Relaxed crystal structures

TeSe2O6 (P21/c), relaxed in r2SCAN+rVV10:
{"group": "P2_1/c", "cell": {"a": 4.852, "b": 8.771, "c": 6.987, "beta": 106.88}, "sites": [["Te", "2a", 0, 0, 0], ["Se", "4e", 0.3714, 0.1427, 0.6671], ["O", "4e", 0.1159, 0.034, 0.7252], ["O", "4e", 0.241, 0.1777, 0.1837], ["O", "4e", 0.3649, 0.6509, 0.6069]]}

RbNdTe4 (P4/nbm), relaxed in r2SCAN+rVV10:
{"group": "P4/nbm", "origin": 2, "cell": {"a": 6.939, "c": 9.04}, "sites": [["Rb", "2a", 0.25, 0.25, 0], ["Nd", "2b", 0.25, 0.25, 0.5], ["Te", "8m", 0.1076, 0.8924, 0.2904]]}
